Relaxed surfaces of BaPd3Hf4O12 (Im-3)

Miller indices refer to the conventional cell with roughly a = 7.8 Å. A slab's termination, or an adsorbate's site, needn't be the most stable one. Unless it was free, the lattice is the bulk crystal's, which may come from another functional.

A (100) slab (3 Ba, 12 Hf, 36 O and 9 Pd atoms), relaxed in r2SCAN+rVV10 with the first 20 atoms held:
60
Lattice="7.8758 0 0 0 7.8758 0 0 0 26.2376" pbc="T T F"
O 1.542 3.938 11.838
O 6.334 3.938 11.838
O 0 1.376 12.004
O 0 6.5 12.004
Hf 1.969 1.969 12.431
Hf 5.907 1.969 12.431
Hf 1.969 5.907 12.431
Hf 5.907 5.907 12.431
O 3.938 2.562 12.858
O 3.938 5.314 12.858
O 2.396 0 13.024
O 5.48 0 13.024
Ba 0 0 14.4
Pd 3.938 0 14.4
O 1.376 2.396 14.4
O 6.5 2.396 14.4
Pd 0 3.938 14.4
Pd 3.938 3.938 14.4
O 1.376 5.48 14.4
O 6.5 5.48 14.4
O 2.088 0 7.766
O 5.784 0 7.758
O 3.934 2.328 8.172
O 3.934 5.548 8.172
Hf 2.019 1.793 8.581
Hf 5.851 1.792 8.575
Hf 2.019 6.083 8.581
Hf 5.851 6.083 8.575
O 1.52 3.938 8.832
O 6.35 3.938 8.828
O 7.873 1.485 9.025
O 7.873 6.391 9.025
Ba 3.94 3.938 10.338
Pd 7.871 3.938 10.302
Pd -0.001 0 10.447
Pd 3.937 0 10.471
O 2.564 1.5 10.487
O 5.308 1.497 10.477
O 2.564 6.376 10.487
O 5.308 6.379 10.477
O 2.419 0 15.727
O 5.532 0 15.786
O 3.968 2.557 15.863
O 3.968 5.319 15.863
Hf 2.113 2.001 16.318
Hf 2.113 5.875 16.318
Hf 5.799 1.922 16.517
Hf 5.799 5.953 16.517
O 0.004 1.747 16.951
O 0.004 6.129 16.951
O 2.019 3.938 17.133
O 5.947 3.938 17.158
Pd 0.037 3.938 17.278
Pd 0.87 0 17.946
O 2.273 1.396 18.334
O 5.079 1.549 18.301
O 5.079 6.327 18.301
O 2.273 6.48 18.334
Pd 3.782 0 18.376
Ba 3.979 3.938 18.88

A (100) slab (3 Ba, 12 Hf, 36 O and 9 Pd atoms), relaxed in r2SCAN+rVV10 with the first 24 atoms held:
60
Lattice="7.8758 0 0 0 7.8758 0 0 0 27.6136" pbc="T T F"
Hf 1.969 1.969 11.838
Hf 5.907 1.969 11.838
Hf 1.969 5.907 11.838
Hf 5.907 5.907 11.838
O 3.938 2.562 12.265
O 3.938 5.314 12.265
O 2.396 0 12.431
O 5.48 0 12.431
Ba 0 0 13.807
Pd 3.938 0 13.807
O 1.376 2.396 13.807
O 6.5 2.396 13.807
Pd 0 3.938 13.807
Pd 3.938 3.938 13.807
O 1.376 5.48 13.807
O 6.5 5.48 13.807
O 2.396 0 15.183
O 5.48 0 15.183
O 3.938 2.562 15.349
O 3.938 5.314 15.349
Hf 1.969 1.969 15.776
Hf 5.907 1.969 15.776
Hf 1.969 5.907 15.776
Hf 5.907 5.907 15.776
O 5.198 3.938 7.621
O 7.832 3.938 8.072
O 0.065 1.266 8.231
O 0.065 6.61 8.231
Hf 6.408 2.411 8.36
Hf 6.408 5.465 8.36
Ba 2.595 3.938 8.7
Pd 0.138 0 9.736
Pd 3.907 0 9.815
O 5.354 1.535 9.833
O 5.354 6.341 9.833
O 2.581 1.416 9.936
O 2.581 6.46 9.936
Pd 7.521 3.938 10.097
O 1.67 3.938 11.181
O 0.007 1.394 11.364
O 0.007 6.482 11.364
O 6.376 3.938 11.703
O 6.376 3.938 15.911
O 0.007 1.394 16.249
O 0.007 6.482 16.249
O 1.67 3.938 16.433
Pd 7.521 3.938 17.517
O 2.581 1.416 17.678
O 2.581 6.46 17.678
Pd 3.907 0 17.798
O 5.354 1.535 17.781
O 5.354 6.341 17.781
Pd 0.138 0 17.878
Ba 2.595 3.938 18.914
Hf 6.408 2.411 19.253
Hf 6.408 5.465 19.253
O 0.065 1.266 19.383
O 0.065 6.61 19.383
O 7.832 3.938 19.541
O 5.198 3.938 19.992

A (310) slab (5 Ba, 20 Hf, 60 O and 15 Pd atoms), relaxed in r2SCAN+rVV10 with the first 40 atoms held:
100
Lattice="7.8758 0 0 -3.9379 12.4527 0 0 0 28.47" pbc="T T F"
Hf 1.969 0 12.071
Hf 5.907 0 12.071
Pd 0 6.226 12.071
Pd 3.938 6.226 12.071
O 0 0.217 12.768
O 3.938 4.328 12.889
O -1.542 8.657 12.881
O 1.542 8.657 12.881
O 2.562 1.733 13.098
O 5.314 1.733 13.098
Hf 1.969 3.736 13.316
Hf 5.907 3.736 13.316
Pd 0 9.962 13.316
Ba 3.938 9.962 13.316
O -1.376 5.739 13.534
O 1.376 5.739 13.534
O 0 3.143 13.744
O -1.542 11.268 13.751
O 1.542 11.268 13.751
O 3.938 7.254 13.864
Pd 0 1.245 14.561
Pd 3.938 1.245 14.561
Hf -1.969 7.472 14.561
Hf 1.969 7.472 14.561
O 0 7.689 15.259
O 2.396 3.676 15.372
O 5.48 3.676 15.372
O 3.938 11.8 15.379
O -2.562 9.205 15.589
O 2.562 9.205 15.589
Ba 0 4.981 15.807
Pd 3.938 4.981 15.807
Hf -1.969 11.207 15.807
Hf 1.969 11.207 15.807
O 2.562 0.758 16.025
O 5.314 0.758 16.025
O 2.396 6.286 16.242
O 5.48 6.286 16.242
O 0 10.615 16.234
O 0 2.273 16.355
O 0 1.074 7.763
Ba 0 7.579 7.9
O 2.404 6.392 8.021
O 5.471 6.392 8.021
Pd 3.938 7.655 8.334
O 3.938 0.704 8.407
Hf 1.858 1.356 8.473
Hf 6.018 1.356 8.473
O 2.269 3.19 8.551
O 5.606 3.19 8.551
O 0 5.142 8.821
O -2.514 9.075 8.829
O 2.514 9.075 8.829
Hf 1.926 5.099 9.412
Hf 5.95 5.099 9.412
Pd 0 11.305 9.449
Pd 3.938 10.24 9.733
O 0 9.325 10.188
O 3.938 5.207 10.252
O 1.503 1.172 10.38
O 6.373 1.172 10.38
O -1.352 6.733 10.646
O 1.352 6.733 10.646
Pd 0 2.552 10.829
Ba 3.938 2.619 10.778
Hf -1.902 8.66 10.806
Hf 1.902 8.66 10.806
O -2.473 10.743 11.072
O 2.473 10.743 11.072
O 1.519 3.824 11.283
O 6.357 3.824 11.283
O 3.938 8.085 11.275
O 0 12.356 11.315
Hf 2.031 2.35 17.013
Hf 5.844 2.35 17.013
Pd 3.938 8.79 17.028
Pd 0 8.746 17.174
O 3.938 2.317 17.847
O -2.481 11.418 17.796
O 2.481 11.418 17.796
Hf 2.08 6.482 18.184
Hf 5.796 6.482 18.184
O 0 6.727 18.169
O 1.787 4.329 18.308
O 6.089 4.329 18.308
Pd 0 0.266 18.378
O -2.448 8.387 18.35
O 2.448 8.387 18.35
Pd 3.938 4.173 18.573
O 1.356 1.727 18.878
O 6.52 1.727 18.878
Pd 0 3.196 18.909
O 0 9.685 18.939
O 3.938 6.097 19.077
Hf -2.084 10.315 19.424
Hf 2.084 10.315 19.424
O 3.938 9.974 20.052
Ba 3.938 0.94 20.388
O -1.521 11.598 20.658
O 1.521 11.598 20.658

A (110) slab (2 Ba, 8 Hf, 24 O and 6 Pd atoms), relaxed in r2SCAN+rVV10 with the first 16 atoms held:
40
Lattice="6.8206 0 0 -2.2735 6.4305 0 0 0 26.217" pbc="T T F"
O 1.685 3.632 11.54
Hf 1.137 1.608 11.657
Pd 4.547 1.608 11.657
Pd 0 4.823 11.657
Hf 3.41 4.823 11.657
O -1.685 6.014 11.775
O -0.589 2.102 12.748
O 2.369 6.285 12.748
O 2.178 1.394 13.469
O 3.958 3.913 13.469
O -0.096 4.891 13.721
Ba 0 0 14.442
Hf 3.41 0 14.442
Hf -1.137 3.215 14.442
Pd 2.274 3.215 14.442
O 4.643 1.54 15.163
O 1.988 0.459 7.952
O 4.777 4.403 7.952
Ba 2.387 3.135 8.248
O 4.507 1.636 8.403
Pd -2.025 6.255 8.79
Hf 3.476 0.06 9.174
Hf 5.649 3.133 9.174
O 0.294 4.615 9.578
O 0.317 1.741 9.726
O 3.011 5.551 9.726
O 2.881 1.158 10.683
O 4.415 3.329 10.683
O 0.623 2.534 15.414
O 2.366 4.998 15.414
O 2.135 0.24 16.126
O 5.032 4.338 16.126
Hf 1.144 1.812 17.205
Hf 3.22 4.748 17.205
Pd -0.121 4.909 17.153
O 6.443 0.267 17.483
Pd 4.811 1.421 17.718
O 2.911 2.765 17.715
O -0.259 2.978 17.986
O 1.653 5.682 17.986

A (411) slab (6 Ba, 24 Hf, 72 O and 18 Pd atoms), relaxed in r2SCAN+rVV10 with the first 49 atoms held:
120
Lattice="11.138 0 0 -5.569 11.8136 0 0 0 26.7757" pbc="T T F"
O 8.236 1.945 11.45
O -0.973 9.592 11.613
Pd 0 2.625 11.691
Ba 5.569 2.625 11.691
O -1.694 6.737 11.685
Hf -2.785 8.532 11.691
Hf 2.785 8.532 11.691
O -3.875 10.327 11.696
O 6.542 7.472 11.769
O 2.902 3.305 11.931
O 3.875 0.569 12.423
O 4.596 9.307 12.417
O 4.848 5.14 12.58
Pd 2.785 5.251 12.619
Pd 8.354 5.251 12.619
Hf 0 11.157 12.619
Hf 5.569 11.157 12.619
O 0.721 5.361 12.658
O 0.973 1.194 12.82
O 1.694 9.932 12.814
O 2.667 7.196 13.307
O 9.444 0.174 13.541
Hf 2.785 1.969 13.547
Hf 8.354 1.969 13.547
O -0.973 3.029 13.469
Ba 0 7.876 13.547
Pd 5.569 7.876 13.547
O 6.542 0.909 13.625
O 7.263 3.764 13.553
O -2.667 8.556 13.787
O 4.596 2.744 14.274
O -1.694 5.82 14.28
O -0.721 10.39 14.436
Hf 0 4.594 14.475
Hf 5.569 4.594 14.475
Pd -2.785 10.501 14.475
Pd 2.785 10.501 14.475
O -4.848 10.612 14.514
O 1.694 3.368 14.671
O 6.542 6.444 14.677
O 2.667 0.633 15.163
O 4.596 8.279 15.325
Ba 0 1.313 15.403
Pd 5.569 1.313 15.403
O 3.875 5.425 15.398
Hf -2.785 7.219 15.403
Hf 2.785 7.219 15.403
O 1.694 9.014 15.409
O 0.973 6.16 15.481
O 3.148 8.488 7.406
Ba -0.492 4.56 7.523
O 1.047 11.653 7.601
O 4.037 11.15 7.944
Hf 2.27 10.174 8.141
O 8.164 4.694 8.248
O 0.81 8.604 8.19
Pd 2.144 7.098 8.357
O 9.67 2.308 8.529
O -4.387 11.297 8.475
Pd 6.168 4.436 8.668
Ba 5.313 8.837 8.718
O 6.129 6.442 8.837
Hf 5.495 0.729 8.91
Pd -2.97 6.619 8.911
Hf 10.685 0.651 8.971
O -0.991 6.417 9.006
O -1.159 10.75 8.994
O 3.77 1.912 9.118
O 6.609 2.461 9.092
O 1.48 5.115 9.334
O -3.128 8.656 9.609
Hf -3.001 10.65 9.641
O 4.418 4.494 9.722
O 1.009 2.126 9.866
Hf 8.428 3.289 9.864
Hf 2.678 3.538 9.917
Pd -0.072 9.106 9.866
O 2.714 9.952 10.094
O 3.958 7.345 10.495
O -0.936 4.048 10.598
O 6.201 0.175 10.734
Hf -0.051 5.92 10.702
Pd 8.246 0.045 10.757
O 4.707 11.728 10.753
Pd 2.533 0.989 10.884
Hf 5.458 6.073 10.863
O 7.279 4.7 10.994
O 0.978 7.722 10.956
O 8.464 2.038 15.638
O 3.882 11.152 16.134
O -0.563 3.759 16.257
Pd 8.572 3.992 16.335
O 6.525 4.24 16.309
O -1.283 8.359 16.373
Hf 5.397 9.795 16.438
O 1.055 11.811 16.435
Pd 2.904 3.945 16.47
O 6.99 8.297 16.571
Hf 0.224 9.96 16.573
O 4.527 1.668 17.037
O -2.393 5.913 16.97
Hf 2.833 0.584 17.13
Pd -2.775 9.584 17.161
O 2.955 7.197 17.412
O -4.26 11.069 17.359
Hf 8.316 0.73 17.536
O 1.838 2.423 17.519
Pd -0.636 6.836 17.595
O -1.389 10.949 17.57
Hf 5.722 3.04 17.666
Ba 5.353 6.622 17.877
O 0.673 8.661 18.02
O 10.042 1.765 18.1
Hf 0.07 3.364 18.074
O 4.201 4.232 18.099
Pd 2.664 8.968 18.148
O 4.672 9.109 18.111
O 7.131 2.031 18.533
O 2.51 10.866 18.533
O -0.121 5.184 18.627
